Relaxed structures from a DFT study of these cases:
- a layer of atomic F on the Al/Sc-terminated Al3Sc(111) surface; 4.6 F atoms/nm²
- subsurface interstitial F under the Al/Sc-terminated Al3Sc(111) surface
- inward diffusion of F at the Al/Sc-terminated Al3Sc(111) surface
- outward diffusion of F at the Al/Sc-terminated Al3Sc(111) surface
- the transition state for diffusion of F into the Al/Sc-terminated Al3Sc(111) surface

They can include metastable forms, forms that only their symmetry keeps from distorting, and reference structures, such as a clean host or a free molecule. Many lattices were held, and may come from another functional. Learned potentials proposed many of the starting structures, and made any amorphous part.

A slab (54 Al, 4 F and 18 Sc atoms), relaxed in rev-vdW-DF2 with the first 24 atoms held:
76
Lattice="10.0212 0 0 -5.0106 8.6786 0 0 0 25.3" pbc="T T F"
Sc 3.34 0 5.5
Al 8.351 0 5.5
Al 0.835 1.446 5.5
Al 5.846 1.446 5.5
Sc -1.67 2.893 5.5
Al 3.34 2.893 5.5
Al 0.835 4.339 5.5
Al 5.846 4.339 5.5
Al -1.67 5.786 5.5
Sc 3.34 5.786 5.5
Al -4.176 7.232 5.5
Al 0.835 7.232 5.5
Al 1.67 0 7.862
Sc 6.681 0 7.862
Al -0.835 1.446 7.862
Al 4.176 1.446 7.862
Sc 1.67 2.893 7.862
Al 6.681 2.893 7.862
Al -0.835 4.339 7.862
Al 4.175 4.339 7.862
Sc -3.34 5.786 7.862
Al 1.67 5.786 7.862
Al -0.835 7.232 7.862
Al 4.175 7.232 7.862
Sc 0.008 0.001 10.249
Al 5.022 0.001 10.241
Al 2.505 1.451 10.231
Al 7.524 1.456 10.23
Al 0.006 2.899 10.245
Al -2.505 4.345 10.247
Al 2.507 4.344 10.226
Sc -0.001 5.793 10.243
Al 5.023 5.788 10.246
Al -2.502 7.233 10.231
Al 2.506 7.239 10.233
Sc 5.017 2.898 10.251
Sc 3.334 0.006 12.611
Al 8.346 0.008 12.586
Al 0.828 1.435 12.613
Al 5.854 1.453 12.601
Sc -1.664 2.893 12.64
Al 3.328 2.896 12.579
Al 5.854 4.345 12.632
Al 0.83 4.353 12.592
Al -1.688 5.791 12.616
Sc 3.334 5.788 12.608
Al -4.161 7.219 12.625
Al 0.83 7.22 12.603
Al 4.231 1.487 14.92
Sc 1.638 2.9 14.905
Al 4.173 4.306 14.949
Al 4.224 7.294 14.935
Sc 1.667 8.647 14.915
Al -0.833 1.445 15.049
Al -0.807 4.394 14.973
Al 1.767 5.782 15.037
Al -0.823 7.241 14.969
Al 1.752 0.007 15.079
Al 6.752 2.892 15.054
Sc -3.342 5.792 15.068
Al 2.74 1.562 17.192
Al 4.75 5.821 17.197
Al 4.949 0.14 17.3
Al 7.538 1.372 17.33
Sc 0.116 5.836 17.35
Sc 5.14 2.995 17.386
Al 2.549 4.221 17.375
Al 2.617 7.362 17.443
Sc 0.099 0.032 17.476
Al -0.042 2.993 17.465
Al -2.319 7.227 17.521
Al -2.338 4.415 17.559
F 0.513 1.732 18.703
F 1.455 6.804 18.732
F 6.431 3.936 18.811
F -3.49 7.8 18.795

A slab (54 Al, 4 F and 18 Sc atoms), relaxed in rev-vdW-DF2 with the first 24 atoms held:
76
Lattice="10.0212 0 0 -5.0106 8.6786 0 0 0 25.3" pbc="T T F"
Sc 3.34 0 5.5
Al 8.351 0 5.5
Al 0.835 1.446 5.5
Al 5.846 1.446 5.5
Sc -1.67 2.893 5.5
Al 3.34 2.893 5.5
Al 0.835 4.339 5.5
Al 5.846 4.339 5.5
Al -1.67 5.786 5.5
Sc 3.34 5.786 5.5
Al -4.176 7.232 5.5
Al 0.835 7.232 5.5
Al 1.67 0 7.862
Sc 6.681 0 7.862
Al -0.835 1.446 7.862
Al 4.176 1.446 7.862
Sc 1.67 2.893 7.862
Al 6.681 2.893 7.862
Al -0.835 4.339 7.862
Al 4.175 4.339 7.862
Sc -3.34 5.786 7.862
Al 1.67 5.786 7.862
Al -0.835 7.232 7.862
Al 4.175 7.232 7.862
Al 5.019 0.004 10.238
Al 2.503 1.457 10.246
Al 7.521 1.458 10.234
Al 0.004 2.899 10.245
Sc 5.012 2.9 10.243
Al 2.506 4.344 10.229
Al -2.503 4.351 10.246
Sc 0.008 5.79 10.241
Al 5.015 5.789 10.229
Al -2.501 7.238 10.224
Al 2.502 7.245 10.239
Sc -0.002 0.008 10.252
Sc 3.341 0 12.615
Al 8.349 0.013 12.616
Al 5.863 1.448 12.59
Al 0.831 1.457 12.628
Sc -1.662 2.9 12.644
Al 3.333 2.902 12.597
Al 0.844 4.337 12.602
Al 5.84 4.338 12.602
Al -1.655 5.79 12.589
Sc 3.344 5.797 12.603
Al -4.169 7.231 12.578
Al 0.827 7.228 12.617
Al 4.226 1.533 14.894
Sc -3.325 5.81 14.898
Sc 1.671 2.919 15.006
Al 6.689 2.913 15.017
Al -0.836 4.395 15.003
Al 4.145 4.399 14.998
Al 1.675 5.8 14.976
Al -0.845 7.307 15.026
Al 4.194 7.289 14.966
Al -3.38 8.676 14.968
Sc 1.661 8.676 14.96
Al -0.865 1.517 15.109
Al 2.676 1.313 17.07
Al 5.004 5.777 17.181
Al 2.69 7.171 17.303
Al 7.407 1.5 17.396
Sc 4.95 2.969 17.381
Sc -0.003 5.885 17.37
Al -2.536 7.191 17.381
Sc 0.039 0.091 17.465
Al 5.006 0.121 17.461
Al -0.036 3.035 17.521
Al -2.486 4.359 17.489
Al 2.411 4.438 17.529
F 0.245 1.765 18.81
F 3.448 3.589 18.786
F 0.223 7.526 18.756
F -3.628 7.727 18.771

A slab (54 Al, 4 F and 18 Sc atoms), relaxed in rev-vdW-DF2 with the first 24 atoms held:
76
Lattice="10.0212 0 0 -5.0106 8.6786 0 0 0 25.3" pbc="T T F"
Sc 3.34 0 5.5
Al 8.351 0 5.5
Al 0.835 1.446 5.5
Al 5.846 1.446 5.5
Sc -1.67 2.893 5.5
Al 3.34 2.893 5.5
Al 0.835 4.339 5.5
Al 5.846 4.339 5.5
Al -1.67 5.786 5.5
Sc 3.34 5.786 5.5
Al -4.176 7.232 5.5
Al 0.835 7.232 5.5
Al 1.67 0 7.862
Sc 6.681 0 7.862
Al -0.835 1.446 7.862
Al 4.176 1.446 7.862
Sc 1.67 2.893 7.862
Al 6.681 2.893 7.862
Al -0.835 4.339 7.862
Al 4.175 4.339 7.862
Sc -3.34 5.786 7.862
Al 1.67 5.786 7.862
Al -0.835 7.232 7.862
Al 4.175 7.232 7.862
Sc 0.005 0.003 10.248
Al 5.025 0.002 10.249
Al 2.507 1.447 10.231
Al 7.521 1.453 10.231
Al 0.008 2.898 10.244
Al -2.506 4.343 10.239
Al 2.508 4.343 10.225
Sc 0.001 5.792 10.244
Al 5.024 5.789 10.246
Al -2.501 7.235 10.232
Al 2.505 7.239 10.233
Sc 5.017 2.896 10.25
Sc 3.33 0.007 12.63
Al 8.331 0.008 12.589
Al 0.827 1.438 12.609
Al 5.847 1.45 12.62
Sc -1.67 2.895 12.629
Al 3.326 2.895 12.579
Al 5.851 4.339 12.619
Al 0.83 4.351 12.594
Al -1.691 5.795 12.598
Sc 3.336 5.788 12.606
Al -4.17 7.23 12.617
Al 0.833 7.225 12.613
Al 4.227 1.48 14.95
Sc 1.649 2.886 14.91
Al 4.177 4.283 14.927
Al 4.231 7.295 14.93
Al -0.82 1.424 15.01
Al -0.801 4.389 14.953
Al 1.777 5.785 15.037
Sc 6.664 5.787 15.016
Al -0.818 7.219 14.963
Sc 1.665 8.658 14.964
Al 1.777 0.008 15.117
Al 6.78 2.896 15.073
Al 4.76 5.806 17.163
Al 4.907 0.14 17.327
Al -0.112 3.026 17.305
Al 2.571 4.228 17.34
Sc 0.128 5.837 17.342
Al 7.617 1.358 17.393
Al 2.672 1.585 17.403
Sc 5.138 2.978 17.381
Sc 0.129 0.011 17.47
Al -2.373 4.461 17.502
Al -2.312 7.174 17.471
Al 2.629 7.348 17.479
F 1.334 1.369 18.642
F -3.581 7.513 18.725
F 6.473 3.889 18.785
F 1.459 6.768 18.753

A slab (54 Al, 4 F and 18 Sc atoms), relaxed in rev-vdW-DF2 with the first 24 atoms held:
76
Lattice="10.0212 0 0 -5.0106 8.6786 0 0 0 25.3" pbc="T T F"
Sc 3.34 0 5.5
Al 8.351 0 5.5
Al 0.835 1.446 5.5
Al 5.846 1.446 5.5
Sc -1.67 2.893 5.5
Al 3.34 2.893 5.5
Al 0.835 4.339 5.5
Al 5.846 4.339 5.5
Al -1.67 5.786 5.5
Sc 3.34 5.786 5.5
Al -4.176 7.232 5.5
Al 0.835 7.232 5.5
Al 1.67 0 7.862
Sc 6.681 0 7.862
Al -0.835 1.446 7.862
Al 4.176 1.446 7.862
Sc 1.67 2.893 7.862
Al 6.681 2.893 7.862
Al -0.835 4.339 7.862
Al 4.175 4.339 7.862
Sc -3.34 5.786 7.862
Al 1.67 5.786 7.862
Al -0.835 7.232 7.862
Al 4.175 7.232 7.862
Sc 0.009 0.003 10.247
Al 5.019 0.003 10.232
Al 2.503 1.456 10.237
Al 7.523 1.455 10.228
Sc 5.012 2.899 10.246
Al -2.504 4.345 10.244
Al 2.507 4.344 10.232
Sc 0.002 5.79 10.245
Al 5.023 5.787 10.248
Al -2.5 7.234 10.23
Al 2.507 7.237 10.232
Al 0.011 2.899 10.25
Sc 3.347 0.002 12.605
Al 8.351 0.002 12.57
Al 0.836 1.44 12.617
Al 5.848 1.455 12.579
Sc -1.661 2.895 12.643
Al 3.319 2.9 12.593
Al 0.837 4.348 12.615
Al 5.85 4.343 12.618
Al -1.689 5.794 12.608
Sc 3.33 5.792 12.626
Al -4.165 7.226 12.62
Al 0.826 7.223 12.593
Al 4.197 1.478 14.946
Al 4.218 7.27 14.948
Sc 1.66 8.652 14.856
Al 1.737 0.001 15.023
Al 9.174 1.42 14.993
Sc 1.637 2.899 14.978
Al 6.744 2.888 15.032
Al 4.193 4.324 14.953
Al -0.796 4.418 14.977
Sc 6.682 5.779 15.016
Al -0.842 7.26 15.031
Al 1.766 5.785 15.11
Al 4.972 0.135 17.26
Al 7.479 1.34 17.284
Al 2.684 1.456 17.305
Sc 5.115 2.962 17.349
Al 4.873 5.912 17.325
Sc 0.069 0.093 17.377
Al -0.261 2.905 17.367
Al 2.647 4.243 17.407
Al 2.643 7.367 17.388
Al -2.417 4.474 17.527
Sc 0.082 5.829 17.463
Al -2.452 7.299 17.533
F 1.29 4.438 18.622
F 0.342 1.789 18.692
F 1.422 6.993 18.685
F 6.399 3.921 18.788

A slab (54 Al, 4 F and 18 Sc atoms), relaxed in rev-vdW-DF2 with the first 24 atoms held:
76
Lattice="10.0212 0 0 -5.0106 8.6786 0 0 0 25.3" pbc="T T F"
Sc 3.34 0 5.5
Al 8.351 0 5.5
Al 0.835 1.446 5.5
Al 5.846 1.446 5.5
Sc -1.67 2.893 5.5
Al 3.34 2.893 5.5
Al 0.835 4.339 5.5
Al 5.846 4.339 5.5
Al -1.67 5.786 5.5
Sc 3.34 5.786 5.5
Al -4.176 7.232 5.5
Al 0.835 7.232 5.5
Al 1.67 0 7.862
Sc 6.681 0 7.862
Al -0.835 1.446 7.862
Al 4.176 1.446 7.862
Sc 1.67 2.893 7.862
Al 6.681 2.893 7.862
Al -0.835 4.339 7.862
Al 4.175 4.339 7.862
Sc -3.34 5.786 7.862
Al 1.67 5.786 7.862
Al -0.835 7.232 7.862
Al 4.175 7.232 7.862
Al 5.017 0.003 10.233
Al 2.501 1.46 10.246
Al 7.519 1.454 10.231
Al 0.004 2.895 10.24
Sc 5.011 2.899 10.248
Al -2.505 4.349 10.244
Al 2.506 4.344 10.232
Sc 0.005 5.79 10.244
Al 5.011 5.788 10.231
Al -2.504 7.236 10.225
Al 2.501 7.245 10.249
Sc -0.001 0.007 10.25
Al 8.353 0.004 12.62
Al 5.862 1.434 12.589
Al 0.832 1.452 12.619
Sc -1.669 2.895 12.629
Al 3.335 2.897 12.617
Al 0.853 4.326 12.598
Al 5.843 4.328 12.608
Al -1.658 5.787 12.594
Sc 3.352 5.78 12.63
Al -4.167 7.221 12.578
Al 0.83 7.227 12.613
Sc -1.666 8.676 12.606
Al 4.201 1.526 14.93
Sc 6.686 5.764 14.909
Al 4.178 7.294 14.949
Al -3.39 8.653 14.927
Sc 1.679 2.88 15.017
Al 6.654 2.895 15.011
Al -0.808 4.394 14.954
Al 1.65 5.794 14.962
Al -0.888 7.324 15.037
Sc 1.655 8.664 14.964
Al -0.882 1.534 15.074
Al 4.129 4.436 15.117
Al 2.647 1.239 17.163
Al -2.336 4.309 17.307
Sc -0.019 5.921 17.343
Al -2.634 7.233 17.339
Al 2.679 7.213 17.327
Sc 0.01 0.153 17.381
Al 7.388 1.489 17.393
Al 5.047 5.999 17.4
Al 5.047 0.164 17.478
Sc 4.954 3.008 17.468
Al 0.038 3.069 17.504
Al 2.36 4.478 17.47
F 5.548 4.729 18.634
F 3.294 3.557 18.726
F 0.131 1.764 18.785
F 0.121 7.54 18.753

A slab (54 Al, 4 F and 18 Sc atoms), relaxed in rev-vdW-DF2 with the first 24 atoms held:
76
Lattice="10.0212 0 0 -5.0106 8.6786 0 0 0 25.3" pbc="T T F"
Sc 3.34 0 5.5
Al 8.351 0 5.5
Al 0.835 1.446 5.5
Al 5.846 1.446 5.5
Sc -1.67 2.893 5.5
Al 3.34 2.893 5.5
Al 0.835 4.339 5.5
Al 5.846 4.339 5.5
Al -1.67 5.786 5.5
Sc 3.34 5.786 5.5
Al -4.176 7.232 5.5
Al 0.835 7.232 5.5
Al 1.67 0 7.862
Sc 6.681 0 7.862
Al -0.835 1.446 7.862
Al 4.176 1.446 7.862
Sc 1.67 2.893 7.862
Al 6.681 2.893 7.862
Al -0.835 4.339 7.862
Al 4.175 4.339 7.862
Sc -3.34 5.786 7.862
Al 1.67 5.786 7.862
Al -0.835 7.232 7.862
Al 4.175 7.232 7.862
Sc 0.006 0.004 10.242
Al 5.018 0 10.242
Al 2.506 1.445 10.236
Al 7.518 1.446 10.23
Al 0.008 2.895 10.239
Sc 5.012 2.895 10.245
Al 2.507 4.34 10.236
Al 7.515 4.338 10.23
Al 5.017 5.787 10.24
Al -2.504 7.232 10.233
Al 2.507 7.231 10.232
Sc 0.001 5.788 10.251
Al 8.348 0.002 12.587
Al 0.848 1.447 12.607
Al 5.844 1.454 12.617
Sc -1.659 2.892 12.595
Al 3.344 2.898 12.611
Al 5.86 4.349 12.593
Al 0.83 4.352 12.631
Al -1.673 5.795 12.609
Sc 3.337 5.788 12.612
Al -4.175 7.243 12.616
Al 0.842 7.233 12.607
Sc -1.669 8.678 12.621
Al 6.733 2.855 14.947
Al 1.76 0.012 15.047
Al 9.189 1.422 14.955
Al 4.223 1.47 14.974
Sc 1.643 2.877 14.982
Al 4.167 4.315 14.967
Al -0.838 4.368 15.004
Sc -3.339 5.793 14.975
Al 1.742 5.782 15.033
Al -0.824 7.213 14.994
Al 4.233 7.247 14.963
Sc 1.684 8.634 14.954
F 6.392 4.968 17.14
Al 4.995 0.241 17.324
Al 7.647 1.505 17.329
Al -0.128 3.104 17.309
Sc 0.141 0.148 17.385
Sc 5.205 3.062 17.42
Al 2.653 4.288 17.37
Sc 0.173 5.926 17.406
Al 4.729 6.076 17.407
Al -2.291 7.345 17.44
Al 2.713 1.615 17.539
Al 2.582 7.569 17.623
Al -2.119 4.588 18.296
F 1.462 1.101 18.788
F 1.475 6.821 18.862
F 6.567 3.761 19.163

A slab (54 Al, 4 F and 18 Sc atoms), relaxed in rev-vdW-DF2 with the first 24 atoms held:
76
Lattice="10.0212 0 0 -5.0106 8.6786 0 0 0 25.3" pbc="T T F"
Sc 3.34 0 5.5
Al 8.351 0 5.5
Al 0.835 1.446 5.5
Al 5.846 1.446 5.5
Sc -1.67 2.893 5.5
Al 3.34 2.893 5.5
Al 0.835 4.339 5.5
Al 5.846 4.339 5.5
Al -1.67 5.786 5.5
Sc 3.34 5.786 5.5
Al -4.176 7.232 5.5
Al 0.835 7.232 5.5
Al 1.67 0 7.862
Sc 6.681 0 7.862
Al -0.835 1.446 7.862
Al 4.176 1.446 7.862
Sc 1.67 2.893 7.862
Al 6.681 2.893 7.862
Al -0.835 4.339 7.862
Al 4.175 4.339 7.862
Sc -3.34 5.786 7.862
Al 1.67 5.786 7.862
Al -0.835 7.232 7.862
Al 4.175 7.232 7.862
Sc 0.007 0.003 10.246
Al 5.019 0.004 10.232
Al 2.502 1.455 10.236
Al 7.523 1.454 10.232
Al 0.009 2.899 10.25
Sc 5.013 2.9 10.248
Al -2.502 4.344 10.245
Al 2.506 4.344 10.233
Sc 0.002 5.791 10.246
Al 5.02 5.788 10.245
Al -2.502 7.234 10.23
Al 2.506 7.239 10.233
Sc 3.344 0.004 12.601
Al 8.351 0.003 12.577
Al 0.834 1.441 12.612
Al 5.849 1.454 12.585
Sc -1.66 2.896 12.649
Al 3.322 2.899 12.592
Al 5.852 4.345 12.617
Al 0.834 4.351 12.617
Al -1.686 5.795 12.61
Sc 3.329 5.789 12.625
Al -4.168 7.228 12.618
Al 0.828 7.229 12.594
Al 4.205 7.274 14.949
Sc 1.659 8.651 14.878
Al 1.722 0.003 15.009
Al 9.168 1.434 15.013
Al 4.192 1.473 14.951
Sc 1.638 2.893 14.967
Al 6.738 2.894 15.037
Al 4.194 4.327 14.952
Al -0.798 4.405 14.998
Sc 6.68 5.784 15.008
Al -0.849 7.265 15.01
Al 1.758 5.785 15.104
Al 4.964 0.149 17.273
Al 7.479 1.373 17.317
Al 2.674 1.46 17.293
Al 4.861 5.934 17.322
Sc 0.061 0.1 17.375
Al -0.158 2.956 17.449
Sc 5.11 2.974 17.355
Al 2.647 4.245 17.369
Sc 0.058 5.888 17.429
Al 2.631 7.384 17.427
Al -2.395 4.43 17.5
Al -2.469 7.299 17.51
F 1.122 4.269 18.511
F 1.469 6.849 18.724
F 0.264 1.75 18.755
F 6.357 4.01 18.764

A slab (54 Al, 4 F and 18 Sc atoms), relaxed in rev-vdW-DF2 with the first 24 atoms held:
76
Lattice="10.0212 0 0 -5.0106 8.6786 0 0 0 25.3" pbc="T T F"
Sc 3.34 0 5.5
Al 8.351 0 5.5
Al 0.835 1.446 5.5
Al 5.846 1.446 5.5
Sc -1.67 2.893 5.5
Al 3.34 2.893 5.5
Al 0.835 4.339 5.5
Al 5.846 4.339 5.5
Al -1.67 5.786 5.5
Sc 3.34 5.786 5.5
Al -4.176 7.232 5.5
Al 0.835 7.232 5.5
Al 1.67 0 7.862
Sc 6.681 0 7.862
Al -0.835 1.446 7.862
Al 4.176 1.446 7.862
Sc 1.67 2.893 7.862
Al 6.681 2.893 7.862
Al -0.835 4.339 7.862
Al 4.175 4.339 7.862
Sc -3.34 5.786 7.862
Al 1.67 5.786 7.862
Al -0.835 7.232 7.862
Al 4.175 7.232 7.862
Al 4.963 0.038 10.16
Al 2.493 1.462 10.245
Al 7.522 1.45 10.242
Al -0.005 2.88 10.241
Al 2.512 4.342 10.236
Sc 0.003 5.779 10.232
Al -2.505 7.226 10.24
Al 2.52 7.238 10.245
Sc -4.993 8.673 10.242
Sc 5.011 2.907 10.267
Al -2.503 4.344 10.26
Al 5.019 5.788 10.258
Al 0.767 7.389 12.359
Al 0.83 4.219 12.547
Sc 3.322 0.014 12.624
Al 8.386 0.019 12.59
Al 0.827 1.414 12.636
Al 5.859 1.449 12.619
Al 3.338 2.888 12.628
Al 5.869 4.35 12.642
Sc 3.356 5.763 12.643
Al -4.153 7.197 12.635
Sc -1.664 2.901 12.676
Al -1.617 5.804 12.656
F 1.436 6.577 13.937
Sc 1.672 8.649 14.914
Al 4.21 1.451 14.992
Sc 1.663 2.846 15.006
Al 4.21 4.3 15.026
Al -0.719 4.432 15.024
Sc -3.306 5.742 15.047
Al 4.273 7.268 15
Al -3.331 8.666 15.036
Al -0.845 1.464 15.082
Al 6.749 2.875 15.072
Al -0.976 7.324 15.173
Al 1.96 5.615 15.502
Al 7.509 1.344 17.338
Al 2.7 1.411 17.344
Al 4.98 0.128 17.352
Sc 5.134 2.957 17.412
Al 4.893 5.916 17.366
Sc 0.078 0.103 17.467
Al 2.65 7.347 17.538
Al 0.003 3.01 17.605
Al -2.338 4.393 17.586
Sc 0.096 5.847 17.559
Al -2.461 7.248 17.617
Al 2.583 4.129 17.708
F 6.407 3.942 18.827
F 0.254 1.692 18.873
F 1.463 6.849 18.851

A slab (54 Al, 4 F and 18 Sc atoms), relaxed in rev-vdW-DF2 with the first 24 atoms held:
76
Lattice="10.0212 0 0 -5.0106 8.6786 0 0 0 25.3" pbc="T T F"
Sc 3.34 0 5.5
Al 8.351 0 5.5
Al 0.835 1.446 5.5
Al 5.846 1.446 5.5
Sc -1.67 2.893 5.5
Al 3.34 2.893 5.5
Al 0.835 4.339 5.5
Al 5.846 4.339 5.5
Al -1.67 5.786 5.5
Sc 3.34 5.786 5.5
Al -4.176 7.232 5.5
Al 0.835 7.232 5.5
Al 1.67 0 7.862
Sc 6.681 0 7.862
Al -0.835 1.446 7.862
Al 4.176 1.446 7.862
Sc 1.67 2.893 7.862
Al 6.681 2.893 7.862
Al -0.835 4.339 7.862
Al 4.175 4.339 7.862
Sc -3.34 5.786 7.862
Al 1.67 5.786 7.862
Al -0.835 7.232 7.862
Al 4.175 7.232 7.862
Al 5.013 0.015 10.242
Al 2.503 1.452 10.249
Al 7.517 1.452 10.243
Sc 4.997 2.903 10.246
Al 2.502 4.338 10.244
Al 7.504 4.324 10.242
Sc -0.012 5.785 10.23
Al -2.508 7.235 10.236
Al 2.568 7.203 10.159
Sc 0.014 0.005 10.262
Al 0.005 2.898 10.263
Al 5.03 5.781 10.257
Al 1.017 7.255 12.344
Sc 3.317 0.002 12.625
Al 8.354 0.011 12.611
Al 0.832 1.458 12.631
Al 5.845 1.483 12.601
Al 3.294 2.892 12.623
Al 5.825 4.316 12.645
Al -1.794 5.72 12.558
Al 5.837 7.226 12.648
Sc -1.666 2.901 12.678
Al 0.814 4.405 12.651
Sc 3.355 5.772 12.659
F -0.032 7.415 13.9
Sc 1.671 8.638 14.914
Al 1.671 0.018 15.033
Al 4.166 1.497 15.007
Sc 1.603 2.891 14.993
Al 4.164 4.282 15.043
Al -0.814 4.467 15.031
Al 4.2 7.273 14.998
Al 9.151 1.465 15.058
Al 6.722 2.883 15.093
Sc 6.627 5.751 15.064
Al 1.851 5.716 15.257
Al -1.111 7.31 15.451
Al 4.966 0.19 17.341
Al 7.464 1.369 17.336
Sc 0.027 0.115 17.418
Al 2.66 1.446 17.352
Al 4.855 5.938 17.386
Sc 5.098 3.001 17.472
Al 2.535 4.221 17.527
Al 2.618 7.345 17.546
Al -0.055 3.035 17.563
Al -2.399 4.428 17.641
Sc 0.067 5.851 17.564
Al -2.563 7.259 17.806
F 0.245 1.725 18.817
F 1.385 6.904 18.841
F 6.387 3.916 18.905

A slab (54 Al, 4 F and 18 Sc atoms), relaxed in rev-vdW-DF2 with the first 24 atoms held:
76
Lattice="10.0212 0 0 -5.0106 8.6786 0 0 0 25.3" pbc="T T F"
Sc 3.34 0 5.5
Al 8.351 0 5.5
Al 0.835 1.446 5.5
Al 5.846 1.446 5.5
Sc -1.67 2.893 5.5
Al 3.34 2.893 5.5
Al 0.835 4.339 5.5
Al 5.846 4.339 5.5
Al -1.67 5.786 5.5
Sc 3.34 5.786 5.5
Al -4.176 7.232 5.5
Al 0.835 7.232 5.5
Al 1.67 0 7.862
Sc 6.681 0 7.862
Al -0.835 1.446 7.862
Al 4.176 1.446 7.862
Sc 1.67 2.893 7.862
Al 6.681 2.893 7.862
Al -0.835 4.339 7.862
Al 4.175 4.339 7.862
Sc -3.34 5.786 7.862
Al 1.67 5.786 7.862
Al -0.835 7.232 7.862
Al 4.175 7.232 7.862
Sc 0.003 0.013 10.246
Al 5.025 0.007 10.237
Al 2.502 1.468 10.24
Al 7.524 1.46 10.247
Al 2.494 4.337 10.237
Al 4.987 5.771 10.201
Al -2.475 7.25 10.199
Al 2.494 7.247 10.238
Al -0.003 2.899 10.256
Sc 5.012 2.901 10.262
Al -2.511 4.352 10.269
Sc -0.003 5.792 10.254
Al 5.882 7.131 12.397
Sc 3.38 0.04 12.6
Al 0.848 1.454 12.625
Al 5.862 1.453 12.61
Al 3.334 2.909 12.623
Al 0.821 4.34 12.626
Sc 3.293 5.768 12.614
Al 0.826 7.236 12.605
Al 3.358 8.663 12.619
Sc 8.353 2.879 12.685
Al 5.843 4.361 12.666
Al -1.69 5.806 12.661
F -4.259 7.467 14.319
Sc 1.652 8.65 14.917
Al 4.229 1.521 14.99
Sc 1.652 2.9 14.989
Al -0.796 4.348 15.04
Al 4.155 4.37 15.033
Al 1.661 5.767 15.041
Al -0.865 7.266 15.023
Al -0.817 1.426 15.109
Al 6.749 2.855 15.086
Sc 6.729 5.667 15.182
Al 3.993 7.186 15.17
Al 1.89 0.137 15.285
Al 4.994 0.199 17.306
Al 7.513 1.41 17.372
Sc 0.084 5.903 17.416
Al 2.765 1.566 17.466
Sc 5.167 3.063 17.456
Al 2.59 4.296 17.451
Al 4.893 5.989 17.464
Sc 0.083 0.177 17.579
Al 0.013 3.099 17.616
Al -2.452 7.321 17.591
Al 2.632 7.43 17.615
Al -2.329 4.428 17.666
F 1.403 6.833 18.825
F 0.307 1.808 18.91
F 6.449 3.945 18.931

A slab (54 Al, 4 F and 18 Sc atoms), relaxed in rev-vdW-DF2 with the first 24 atoms held:
76
Lattice="10.0212 0 0 -5.0106 8.6786 0 0 0 25.3" pbc="T T F"
Sc 3.34 0 5.5
Al 8.351 0 5.5
Al 0.835 1.446 5.5
Al 5.846 1.446 5.5
Sc -1.67 2.893 5.5
Al 3.34 2.893 5.5
Al 0.835 4.339 5.5
Al 5.846 4.339 5.5
Al -1.67 5.786 5.5
Sc 3.34 5.786 5.5
Al -4.176 7.232 5.5
Al 0.835 7.232 5.5
Al 1.67 0 7.862
Sc 6.681 0 7.862
Al -0.835 1.446 7.862
Al 4.176 1.446 7.862
Sc 1.67 2.893 7.862
Al 6.681 2.893 7.862
Al -0.835 4.339 7.862
Al 4.175 4.339 7.862
Sc -3.34 5.786 7.862
Al 1.67 5.786 7.862
Al -0.835 7.232 7.862
Al 4.175 7.232 7.862
Al 2.496 1.45 10.24
Al 7.579 1.482 10.159
Sc 4.996 2.908 10.234
Al 2.5 4.365 10.233
Sc -0.01 5.789 10.244
Al -2.503 7.238 10.244
Al 0.004 8.672 10.247
Sc 0.009 0.002 10.26
Al 0.021 2.9 10.259
Al 7.505 4.354 10.254
Al 5.019 5.789 10.26
Al 2.501 7.241 10.253
Al 6.026 1.43 12.333
Al 8.328 0.001 12.627
Al 0.819 1.432 12.625
Al 3.232 2.951 12.563
Al 0.818 4.368 12.627
Al -1.711 5.799 12.61
Al -4.176 7.232 12.638
Al 0.84 7.195 12.623
Sc 3.324 0.011 12.653
Sc -1.651 2.908 12.659
Al 5.837 4.292 12.651
Sc 3.342 5.781 12.664
F 5.101 1.199 13.936
Al 9.172 1.402 15.022
Sc 1.605 2.877 14.974
Al 4.181 4.262 15.036
Al -0.783 4.408 14.998
Sc 6.647 5.761 14.993
Al 4.208 7.25 14.991
Al 1.77 5.772 15.114
Al -0.866 7.178 15.05
Sc 1.657 8.624 15.054
Al -3.292 8.667 15.078
Al 6.889 2.973 15.279
Al 3.943 1.503 15.377
Al -0.128 3.049 17.348
Al 4.901 5.955 17.339
Sc 0.105 0.094 17.425
Al 2.599 4.244 17.447
Al -2.413 7.18 17.434
Al 4.92 0.149 17.472
Al 7.595 1.364 17.512
Sc 0.135 5.876 17.461
Sc 5.146 2.997 17.56
Al -2.34 4.505 17.612
Al 2.652 7.364 17.591
Al 2.649 1.596 17.784
F 1.374 0.996 18.921
F 6.479 3.975 18.894
F 1.495 6.733 18.867
